Relaxed surfaces of Ca3CdTe4 (P-43m)

Miller indices refer to the conventional cell with roughly a = 7.0 Å. A slab's termination, or an adsorbate's site, needn't be the most stable one. Unless it was free, the lattice is the bulk crystal's, which may come from another functional.

A (110) slab (9 Ca, 3 Cd and 12 Te atoms), relaxed in r2SCAN with the first 8 atoms held:
24
Lattice="6.9527 0 0 0 9.8325 0 0 0 27.4217" pbc="T T F"
Te 1.66 4.916 12.426
Ca 3.476 2.458 12.537
Ca 3.476 7.374 12.537
Te 1.66 0 12.648
Cd 0 0 14.995
Te 5.293 2.347 14.995
Ca 0 4.916 14.995
Te 5.293 7.485 14.995
Te 1.355 4.916 7.499
Te 1.692 0 7.553
Ca 3.116 2.553 7.989
Ca 3.116 7.279 7.989
Cd 0.068 4.916 10.01
Ca 6.947 0 10.054
Te 5.299 2.59 10.085
Te 5.299 7.243 10.085
Te 1.721 0 17.298
Ca 3.531 2.454 17.523
Te 1.705 4.916 17.525
Ca 3.531 7.378 17.523
Cd 6.437 4.916 19.277
Ca 6.753 0 19.608
Te 5.228 2.552 20.044
Te 5.228 7.281 20.044

A (100) slab (12 Ca, 4 Cd and 16 Te atoms), relaxed in r2SCAN with the first 12 atoms held:
32
Lattice="6.9527 0 0 0 13.9053 0 0 0 28.9253" pbc="T T F"
Te 1.66 1.66 12.803
Te 5.293 5.293 12.803
Te 1.66 8.612 12.803
Te 5.293 12.246 12.803
Cd 0 0 14.463
Ca 3.476 3.476 14.463
Cd 0 6.953 14.463
Ca 3.476 10.429 14.463
Te 5.293 1.66 16.122
Te 1.66 5.293 16.122
Te 5.293 8.612 16.122
Te 1.66 12.246 16.122
Ca 1.69 8.597 8.405
Te 4.775 8.902 9.003
Te 1.445 5.723 9.136
Te 5.096 1.675 9.365
Te 1.63 11.651 9.465
Cd 6.634 13.474 9.877
Ca 0.071 3.633 10.853
Ca 3.529 6.87 10.955
Ca 3.313 13.759 11.029
Ca 6.511 10.049 11.175
Ca 0.441 3.096 17.75
Ca 3.64 6.806 17.896
Ca 3.423 13.822 17.97
Ca 6.882 10.586 18.072
Cd 0.318 6.521 19.049
Te 5.323 4.698 19.46
Te 1.856 8.627 19.56
Te 5.508 12.676 19.789
Te 2.178 1.949 19.923
Ca 5.262 1.644 20.52

A (211) slab (12 Ca, 4 Cd and 16 Te atoms), relaxed in r2SCAN with the first 12 atoms held:
32
Lattice="9.8325 0 0 0 12.0424 0 0 0 26.4378" pbc="T T F"
Te 0 3.056 11.639
Ca 0 0 11.768
Cd 4.916 0 11.768
Te 4.916 2.875 11.768
Ca 2.458 4.014 13.187
Ca 7.374 4.014 13.187
Te 2.347 7.07 13.251
Te 7.485 7.07 13.251
Te 4.916 11.084 14.478
Cd 0 8.028 14.606
Ca 4.916 8.028 14.606
Te 0 10.903 14.606
Te 6.832 3.082 7.663
Ca 5.355 0.627 8.719
Te 0.004 6.822 8.88
Te 4.853 7.499 8.916
Ca 4.764 4.612 9.192
Cd 8.756 4.323 9.286
Te 2.687 11.46 10.078
Ca 7.437 8.082 10.286
Ca 2.351 8.268 10.333
Te 7.301 11.162 10.363
Te 7.271 2.802 16.082
Te 2.243 3.086 16.151
Ca 2.572 11.976 16.151
Ca 7.069 11.688 16.41
Cd 4.801 4.144 16.606
Ca 9.532 4.835 16.79
Te 5.515 6.673 17.334
Te 0.376 7.638 17.451
Ca 3.227 8.342 18.333
Te 4.515 11.039 18.338

A (331) slab (21 Ca, 7 Cd and 28 Te atoms), relaxed in r2SCAN with the first 24 atoms held:
56
Lattice="9.8325 0 0 4.9163 21.4295 0 0 0 25.1152" pbc="T T F"
Te 9.833 14.611 10.7
Te 2.569 4.024 10.844
Te 7.263 4.024 10.844
Te 4.916 14.56 10.916
Cd 4.916 5.639 11.225
Ca 9.833 5.639 11.225
Ca 7.374 16.354 11.225
Ca 12.291 16.354 11.225
Te 9.833 21.379 12.295
Te 2.569 10.791 12.439
Te 7.263 10.791 12.439
Te 4.916 21.328 12.511
Ca 2.458 1.692 12.82
Ca 7.374 1.692 12.82
Cd 4.916 12.407 12.82
Ca 9.833 12.407 12.82
Te 4.916 6.716 13.89
Te 7.263 17.558 14.034
Te 12.402 17.558 14.034
Te 9.833 6.665 14.106
Ca 2.458 8.459 14.415
Ca 7.374 8.459 14.415
Cd 4.916 19.174 14.415
Ca 9.833 19.174 14.415
Te 4.916 0.723 7.397
Te 7.423 11.861 7.533
Te 12.243 11.861 7.533
Te 9.833 1.217 7.692
Ca 4.916 13.369 8.131
Ca 2.622 2.345 8.284
Ca 7.211 2.345 8.284
Cd 9.833 12.737 8.513
Te 4.916 7.55 9.21
Te 7.432 18.561 9.25
Te 12.233 18.561 9.25
Cd 9.833 19.961 9.181
Ca 4.916 20.188 9.449
Ca 2.638 9.535 9.51
Ca 7.195 9.535 9.51
Te 9.833 8.28 9.999
Cd 9.833 4.237 15.328
Ca 4.916 4.218 15.427
Te 4.916 13.668 15.6
Te 2.31 2.727 15.821
Te 7.523 2.727 15.821
Te 9.833 13.51 15.854
Ca 7.382 15.289 15.903
Ca 12.283 15.289 15.903
Ca 7.23 21.187 16.654
Ca 12.435 21.187 16.654
Cd 9.833 10.816 16.838
Ca 4.916 10.937 16.795
Te 2.353 9.478 17.305
Te 7.479 9.478 17.305
Te 4.916 19.453 17.288
Te 9.833 19.958 17.343

A (210) slab (24 Ca, 8 Cd and 32 Te atoms), relaxed in r2SCAN with the first 20 atoms held:
64
Lattice="13.9053 0 0 0 15.5466 0 0 0 27.4573" pbc="T T F"
Ca 3.476 4.664 12.174
Ca 10.429 4.664 12.174
Cd 0 12.437 12.174
Cd 6.953 12.437 12.174
Te 5.293 14.664 12.916
Te 12.246 14.664 12.916
Te 1.66 6.961 13.057
Te 8.612 6.961 13.057
Ca 0 1.555 13.729
Ca 6.953 1.555 13.729
Ca 3.476 9.328 13.729
Ca 10.429 9.328 13.729
Te 1.66 11.695 14.401
Te 8.612 11.695 14.401
Te 5.293 3.992 14.541
Te 12.246 3.992 14.541
Cd 0 6.219 15.283
Cd 6.953 6.219 15.283
Ca 3.476 13.992 15.283
Ca 10.429 13.992 15.283
Ca 4.651 7.261 7.635
Te 4.452 0.853 8.058
Te 6.973 9.161 8.066
Te 12.22 1.061 8.238
Te 2.238 8.739 8.386
Ca 1.212 0.382 8.543
Ca 4.104 10.964 9.16
Cd 6.172 2.419 9.54
Ca 9.301 10.668 9.557
Cd 13.101 3.213 9.694
Te 5.22 5.131 9.705
Te 8.172 13.372 9.802
Te 12.074 5.709 9.865
Te 1.739 13.122 9.885
Ca 0.14 7.987 10.525
Ca 10.392 15.388 10.45
Ca 6.778 7.573 10.715
Ca 3.578 15.389 10.735
Te 1.604 2.291 11.181
Te 8.516 2.282 11.163
Te 12.005 10.317 11.192
Te 5.46 10.124 11.731
Te 12.413 8.532 15.727
Te 1.563 0.827 16.294
Te 8.557 0.819 16.276
Te 5.052 8.339 16.265
Ca 10.531 3.267 16.722
Ca 13.731 11.083 16.742
Ca 7.093 10.669 16.932
Ca 3.439 3.268 17.007
Te 8.691 5.534 17.573
Te 5.121 12.947 17.592
Te 1.22 5.284 17.655
Te 12.172 13.525 17.752
Cd 6.149 15.443 17.763
Cd 13.125 0.69 17.917
Ca 2.349 7.988 17.9
Ca 11.057 7.692 18.297
Ca 8.164 2.727 18.915
Te 9.191 9.917 19.072
Te 5.267 2.048 19.22
Te 11.405 2.256 19.399
Te 0.02 9.495 19.391
Ca 11.604 11.394 19.823

A (310) slab (30 Ca, 10 Cd and 40 Te atoms), relaxed in r2SCAN with the first 24 atoms held:
80
Lattice="13.9053 0 0 0 21.9862 0 0 0 26.1125" pbc="T T F"
Te 5.293 4.298 11.907
Te 12.246 4.298 11.907
Ca 3.476 9.894 11.957
Ca 10.429 9.894 11.957
Te 5.293 15.49 12.007
Te 12.246 15.49 12.007
Ca 3.476 20.887 11.957
Ca 10.429 20.887 11.957
Te 1.66 1.149 12.957
Te 8.612 1.149 12.957
Ca 0 6.596 13.056
Ca 6.953 6.596 13.056
Cd 0 17.589 13.056
Cd 6.953 17.589 13.056
Te 1.66 12.043 13.156
Te 8.612 12.043 13.156
Te 5.293 19.688 14.106
Te 12.246 19.688 14.106
Ca 3.476 3.298 14.156
Ca 10.429 3.298 14.156
Te 5.293 8.894 14.205
Te 12.246 8.894 14.205
Ca 3.476 14.291 14.156
Ca 10.429 14.291 14.156
Ca 4.995 13.147 7.887
Te 3.608 19.233 7.853
Te 4.67 6.153 7.959
Te 8.354 3.152 8.222
Te 7.671 14.459 8.533
Te 2.336 14.206 8.619
Ca 5.242 3.184 8.731
Ca 6.344 19.807 8.734
Te 1.965 2.552 8.806
Ca 1.262 21.2 8.944
Cd 6.211 7.935 9.307
Te 5.285 10.62 9.613
Te 12.26 21.973 9.728
Ca 3.427 16.796 9.751
Te 5.38 0.34 9.946
Ca 10.006 4.955 9.911
Te 12.237 11.166 9.945
Ca 2.667 5.263 10.022
Cd 7.782 1.63 10.373
Ca 9.495 15.974 10.438
Ca 0.182 13.465 10.607
Te 8.668 7.584 10.704
Cd 13.822 2.04 10.779
Te 1.476 7.95 10.849
Te 8.415 18.785 10.806
Ca 6.755 12.987 11.026
Te 1.527 18.785 11.105
Cd 13.736 10.051 11.947
Cd 6.783 3.141 14.165
Te 8.479 16.393 15.007
Ca 13.708 0.205 15.087
Te 8.429 5.242 15.263
Cd 6.869 11.151 15.333
Te 1.462 16.393 15.307
Te 1.715 5.608 15.409
Ca 7.135 21.713 15.506
Cd 0.829 11.562 15.74
Ca 2.542 19.204 15.675
Ca 9.619 7.929 16.091
Te 5.285 2.026 16.167
Ca 3.054 8.237 16.201
Te 12.332 12.851 16.166
Te 5.308 13.205 16.384
Ca 10.38 18.382 16.361
Te 12.238 2.572 16.499
Cd 13.164 5.257 16.805
Ca 8.215 13.978 17.169
Te 8.917 10.64 17.307
Ca 12.194 10.008 17.382
Ca 13.296 15.371 17.378
Te 9.289 20.972 17.494
Te 0.719 20.719 17.579
Te 1.401 10.039 17.891
Ca 11.948 0.045 18.226
Te 11.623 7.038 18.154
Te 10.561 15.945 18.259
